Relaxed structures: R-3m MgAl2Se4(0001) on Fd-3m Si(100)

6 cells of MgAl2Se4(0001) on 5 of Si(100), with [1-210] along [011]; the film is strained by −0.9% and −4.6% in the plane and +1.8% along its normal. The learned potential PET-MAD placed the film on the substrate, for up to three pairs of terminations. DFT then relaxed up to 6 Å on each side of the interface, with the rest of the substrate held and the rest of the film rigid, and the same atoms of each slab alone.

The interface (24 Al, 10 H, 12 Mg, 48 Se and 85 Si atoms), relaxed in r2SCAN+rVV10:
179
Lattice="3.8403 0 0 0 19.2015 0 0 0 64" pbc="T T F"
H 1.923 1.659 7.62
H 1.923 5.5 7.62
H 1.923 9.34 7.62
H 1.923 13.18 7.62
H 1.923 17.021 7.62
H 1.915 3.691 8.77
H 1.915 7.531 8.77
H 1.915 11.371 8.77
H 1.915 15.211 8.77
H 1.915 19.052 8.77
Si 1.92 2.223 8.993
Si 1.92 6.063 8.993
Si 1.92 9.904 8.993
Si 1.92 13.744 8.993
Si 1.92 17.584 8.993
Si 3.839 1.895 10.285
Si 3.839 5.736 10.285
Si 3.839 9.576 10.285
Si 3.839 13.416 10.285
Si 3.839 17.257 10.285
Si 0 3.818 11.641
Si 0 7.658 11.641
Si 0 11.498 11.641
Si 0 15.339 11.641
Si 0 19.179 11.641
Si 1.92 0.002 12.997
Si 1.92 3.842 12.997
Si 1.92 7.683 12.997
Si 1.92 11.523 12.997
Si 1.92 15.363 12.997
Si 1.92 1.92 14.352
Si 1.92 5.76 14.352
Si 1.92 9.601 14.352
Si 1.92 13.441 14.352
Si 1.92 17.281 14.352
Si 0 1.92 15.71
Si 0 5.76 15.71
Si 0 9.601 15.71
Si 0 13.441 15.71
Si 0 17.281 15.71
Si 0 0 17.067
Si 0 3.84 17.067
Si 0 7.681 17.067
Si 0 11.521 17.067
Si 0 15.361 17.067
Si 1.92 0 18.425
Si 1.92 3.84 18.425
Si 1.92 7.681 18.425
Si 1.92 11.521 18.425
Si 1.92 15.361 18.425
Si 1.92 1.92 19.783
Si 1.92 5.76 19.783
Si 1.92 9.601 19.783
Si 1.92 13.441 19.783
Si 1.92 17.281 19.783
Si 0 1.92 21.14
Si 0 5.76 21.14
Si 0 9.601 21.14
Si 0 13.441 21.14
Si 0 17.281 21.14
Si 0 0 22.498
Si 0 3.84 22.498
Si 0 7.681 22.498
Si 0 11.521 22.498
Si 0 15.361 22.498
Si 1.92 0 23.856
Si 1.92 3.84 23.856
Si 1.92 7.681 23.856
Si 1.92 11.521 23.856
Si 1.92 15.361 23.856
Si 1.92 1.92 25.214
Si 1.92 5.76 25.214
Si 1.92 9.601 25.214
Si 1.92 13.441 25.214
Si 1.92 17.281 25.214
Si 3.836 1.916 26.571
Si 3.838 5.77 26.589
Si 3.839 9.597 26.588
Si 3.837 13.45 26.575
Si 0.002 17.286 26.576
Si 0.005 0.002 27.939
Si 3.818 3.832 27.929
Si 3.824 11.534 27.931
Si 0.009 15.368 27.939
Si 0.013 7.685 27.974
Si 1.888 3.829 29.307
Si 1.896 11.547 29.305
Si 1.932 15.38 29.323
Si 1.928 19.199 29.325
Si 1.942 7.687 29.358
Si 2.46 1.929 30.563
Si 1.441 5.749 30.575
Si 1.449 9.629 30.574
Si 2.445 13.449 30.565
Si 1.365 17.287 30.583
Se 0.96 1.362 33.593
Se 2.864 4.558 33.578
Se 0.949 7.769 33.583
Se 2.863 10.988 33.57
Se 0.951 14.192 33.588
Se 2.845 17.378 33.599
Al 2.874 2.412 34.693
Al 0.945 5.608 34.682
Al 2.867 8.824 34.678
Al 0.945 12.021 34.682
Al 2.863 15.217 34.699
Al 0.934 18.415 34.703
Se 2.858 2.314 36.971
Se 0.936 5.516 36.964
Se 2.856 8.721 36.96
Se 0.937 11.923 36.962
Se 2.857 15.122 36.975
Se 0.932 18.319 36.978
Mg 0.934 1.288 38.437
Mg 2.855 4.488 38.437
Mg 0.934 7.688 38.437
Mg 2.855 10.889 38.437
Mg 0.934 14.089 38.437
Mg 2.855 17.289 38.437
Se 2.854 0.258 39.915
Se 0.934 3.458 39.915
Se 2.854 6.658 39.915
Se 0.934 9.858 39.915
Se 2.854 13.059 39.915
Se 0.934 16.259 39.915
Al 2.857 0.191 42.206
Al 0.937 3.391 42.206
Al 2.857 6.591 42.206
Al 0.937 9.791 42.206
Al 2.857 12.991 42.206
Al 0.937 16.192 42.206
Se 0.936 1.222 43.313
Se 2.856 4.422 43.313
Se 0.936 7.622 43.313
Se 2.856 10.822 43.313
Se 0.936 14.023 43.313
Se 2.856 17.223 43.313
Se 2.856 0.292 46.654
Se 0.936 3.492 46.654
Se 2.856 6.692 46.654
Se 0.936 9.892 46.654
Se 2.856 13.093 46.654
Se 0.936 16.293 46.654
Al 0.935 1.322 47.763
Al 2.855 4.522 47.763
Al 0.935 7.722 47.763
Al 2.855 10.923 47.763
Al 0.935 14.123 47.763
Al 2.855 17.323 47.763
Se 0.934 1.25 50.054
Se 2.854 4.45 50.054
Se 0.934 7.651 50.054
Se 2.854 10.851 50.054
Se 0.934 14.051 50.054
Se 2.854 17.251 50.054
Mg 2.855 0.221 51.533
Mg 0.934 3.421 51.533
Mg 2.855 6.622 51.533
Mg 0.934 9.822 51.533
Mg 2.855 13.022 51.533
Mg 0.934 16.222 51.533
Se 2.867 2.401 53.017
Se 0.947 5.601 53.017
Se 2.867 8.801 53.017
Se 0.947 12.001 53.017
Se 2.867 15.201 53.017
Se 0.947 18.402 53.017
Al 2.859 2.319 55.297
Al 0.938 5.519 55.297
Al 2.859 8.719 55.297
Al 0.938 11.919 55.297
Al 2.859 15.12 55.297
Al 0.938 18.32 55.297
Se 2.857 0.154 56.402
Se 0.937 3.354 56.402
Se 2.857 6.554 56.402
Se 0.937 9.754 56.402
Se 2.857 12.955 56.402
Se 0.937 16.155 56.402

The strained slab of R-3m MgAl2Se4(0001) alone (24 Al, 12 Mg and 48 Se atoms), relaxed in r2SCAN+rVV10:
84
Lattice="3.8403 0 0 0 19.2015 0 0 0 36" pbc="T T F"
Se 0.917 1.377 6.603
Se 2.838 4.578 6.603
Se 0.917 7.778 6.603
Se 2.838 10.978 6.603
Se 0.917 14.178 6.603
Se 2.838 17.379 6.603
Al 2.838 2.42 7.709
Al 0.918 5.62 7.709
Al 2.838 8.82 7.709
Al 0.918 12.021 7.709
Al 2.838 15.221 7.709
Al 0.918 18.421 7.709
Se 2.838 2.328 9.986
Se 0.918 5.529 9.986
Se 2.838 8.729 9.986
Se 0.918 11.929 9.986
Se 2.838 15.129 9.986
Se 0.918 18.33 9.986
Mg 0.918 1.298 11.457
Mg 2.838 4.498 11.457
Mg 0.918 7.698 11.457
Mg 2.838 10.899 11.457
Mg 0.918 14.099 11.457
Mg 2.838 17.299 11.457
Se 2.837 0.268 12.934
Se 0.917 3.468 12.934
Se 2.837 6.668 12.934
Se 0.917 9.869 12.934
Se 2.837 13.069 12.934
Se 0.917 16.269 12.934
Al 2.841 0.201 15.225
Al 0.921 3.401 15.225
Al 2.841 6.601 15.225
Al 0.921 9.801 15.225
Al 2.841 13.002 15.225
Al 0.921 16.202 15.225
Se 0.919 1.232 16.332
Se 2.839 4.432 16.332
Se 0.919 7.632 16.332
Se 2.839 10.833 16.332
Se 0.919 14.033 16.332
Se 2.839 17.233 16.332
Se 2.84 0.302 19.674
Se 0.919 3.502 19.674
Se 2.84 6.702 19.674
Se 0.919 9.902 19.674
Se 2.84 13.103 19.674
Se 0.919 16.303 19.674
Al 0.918 1.332 20.782
Al 2.838 4.532 20.782
Al 0.918 7.732 20.782
Al 2.838 10.933 20.782
Al 0.918 14.133 20.782
Al 2.838 17.333 20.782
Se 0.917 1.26 23.074
Se 2.837 4.461 23.074
Se 0.917 7.661 23.074
Se 2.837 10.861 23.074
Se 0.917 14.061 23.074
Se 2.837 17.262 23.074
Mg 2.838 0.231 24.552
Mg 0.918 3.432 24.552
Mg 2.838 6.632 24.552
Mg 0.918 9.832 24.552
Mg 2.838 13.032 24.552
Mg 0.918 16.232 24.552
Se 2.85 2.411 26.037
Se 0.93 5.611 26.037
Se 2.85 8.811 26.037
Se 0.93 12.011 26.037
Se 2.85 15.212 26.037
Se 0.93 18.412 26.037
Al 2.842 2.329 28.317
Al 0.922 5.529 28.317
Al 2.842 8.729 28.317
Al 0.922 11.93 28.317
Al 2.842 15.13 28.317
Al 0.922 18.33 28.317
Se 2.841 0.164 29.421
Se 0.92 3.364 29.421
Se 2.841 6.564 29.421
Se 0.92 9.765 29.421
Se 2.841 12.965 29.421
Se 0.92 16.165 29.421
